Relaxed structures: In0.25Ga0.75As0.3125Sb0.6875/In0.25Al0.75As0.125Sb0.875 on InAs(001)

Each layer is strained to the substrate's lattice, and an alloy is one quasirandom cell.

Bulk In0.25Al0.75As0.125Sb0.875, strained in its (001) plane (12 Al, 2 As, 4 In and 14 Sb atoms), relaxed in r2SCAN+rVV10:
32
Lattice="8.6069 0 0 0 8.6069 0 0 0 12.5888" pbc="T T T"
In 0.006 0.026 0.785
Al 4.303 0.044 0.821
Al 4.313 4.27 0.83
In 8.596 4.284 0.809
Sb 2.227 4.282 2.446
Sb 2.216 0.034 2.468
Sb 6.398 0.041 2.488
Sb 6.379 4.274 2.463
Al 2.186 6.45 3.955
Al 6.421 6.433 3.982
Al 2.082 2.173 4.051
Al 6.541 2.189 4.074
Sb 4.307 2.169 5.54
As 0.014 2.266 5.455
Sb 0.015 6.348 5.467
Sb 4.286 6.424 5.575
In 8.589 0.095 6.979
Al 4.319 0.011 7.051
Al 0.085 4.19 7.054
Al 4.209 4.272 7.146
As 2.14 4.19 8.516
Sb 2.227 0.092 8.611
Sb 6.458 4.281 8.595
Sb 6.376 0.006 8.688
Al 2.196 2.273 10.1
In 2.188 6.337 10.097
Al 6.409 2.172 10.206
Al 6.411 6.424 10.184
Sb 0.027 2.173 11.611
Sb 8.541 6.442 11.695
Sb 4.275 2.18 11.791
Sb 4.363 6.439 11.886

A superlattice of the two layers (18 Al, 9 As, 17 Ga, 13 In and 39 Sb atoms), relaxed in r2SCAN:
96
Lattice="8.6069 0 0 0 8.6069 0 0 0 37.0625" pbc="T T T"
In 8.563 0.091 0.64
Ga 0.035 4.205 0.562
Ga 4.298 4.295 0.711
Ga 4.358 0.017 0.788
As 6.403 0.028 2.136
Sb 6.509 4.279 2.11
Sb 2.128 4.269 2.214
Sb 2.205 0.032 2.308
Ga 2.12 6.435 3.731
In 6.495 6.557 3.718
In 6.457 2.053 3.783
Ga 2.169 2.172 3.837
Sb 4.203 6.478 5.3
Sb 0.095 2.115 5.439
Sb 4.229 2.128 5.446
Sb 0.114 6.487 5.397
Ga 4.278 4.36 6.828
Ga 0.052 4.316 6.889
Ga 4.173 8.546 6.943
Ga 0.17 8.588 6.999
Sb 6.437 4.405 8.304
Sb 6.457 8.497 8.325
Sb 2.199 4.312 8.425
As 2.192 8.579 8.456
Ga 2.262 2.049 9.835
In 6.344 2.156 9.901
Ga 2.178 6.536 9.897
Ga 6.442 6.441 9.954
As 0.026 6.412 11.233
Sb 0.117 2.208 11.336
As 4.285 6.481 11.281
As 4.182 2.113 11.377
Ga 4.225 4.327 12.604
Ga 0.091 4.442 12.718
Ga 4.305 8.571 12.706
In 8.561 8.487 12.854
Sb 6.42 4.33 14.041
As 6.286 8.578 14.154
Sb 2.209 4.36 14.317
Sb 2.28 8.564 14.396
In 6.389 2.086 15.689
Ga 2.216 2.169 15.823
In 6.325 6.515 15.76
Ga 2.262 6.447 15.936
Sb 0.053 2.127 17.279
Sb 0.038 6.48 17.29
Sb 4.251 2.147 17.494
Sb 4.256 6.47 17.636
In 8.599 4.304 18.982
In 0.006 8.606 19.042
Al 4.279 0.057 19.138
Al 4.286 4.257 19.08
Sb 6.402 0.033 20.739
Sb 2.195 4.274 20.678
Sb 6.389 4.28 20.657
Sb 2.188 0.041 20.752
Al 2.174 6.437 22.189
Al 6.416 6.419 22.204
Al 2.058 2.186 22.299
Al 6.545 2.202 22.281
Sb 4.307 2.179 23.742
As 8.601 2.272 23.683
Sb 0.004 6.342 23.687
Sb 4.282 6.419 23.787
Al 4.316 0.016 25.243
In 8.576 0.092 25.186
Al 0.072 4.193 25.265
Al 4.206 4.272 25.348
As 2.134 4.193 26.7
Sb 2.224 0.094 26.796
Sb 6.449 4.285 26.789
Sb 6.365 0.009 26.884
Al 2.188 2.279 28.27
In 2.181 6.336 28.273
Al 6.408 2.179 28.388
Al 6.405 6.423 28.368
Sb 0.027 2.189 29.781
Sb 4.266 2.192 29.945
Sb 8.536 6.43 29.868
Sb 4.353 6.434 30.052
In 0.014 0.03 31.514
Al 4.296 0.052 31.537
Al 4.306 4.268 31.579
In 8.594 4.284 31.587
Sb 2.227 0.038 33.184
Sb 6.389 0.052 33.178
Sb 2.238 4.285 33.209
Sb 6.359 4.268 33.217
Al 2.209 6.472 34.684
Al 6.408 6.464 34.672
Al 2.088 2.155 34.781
Al 6.526 2.162 34.796
As 0.008 2.223 36.133
Sb 0.006 6.388 36.126
Sb 4.303 2.133 36.282
Sb 4.31 6.482 36.298
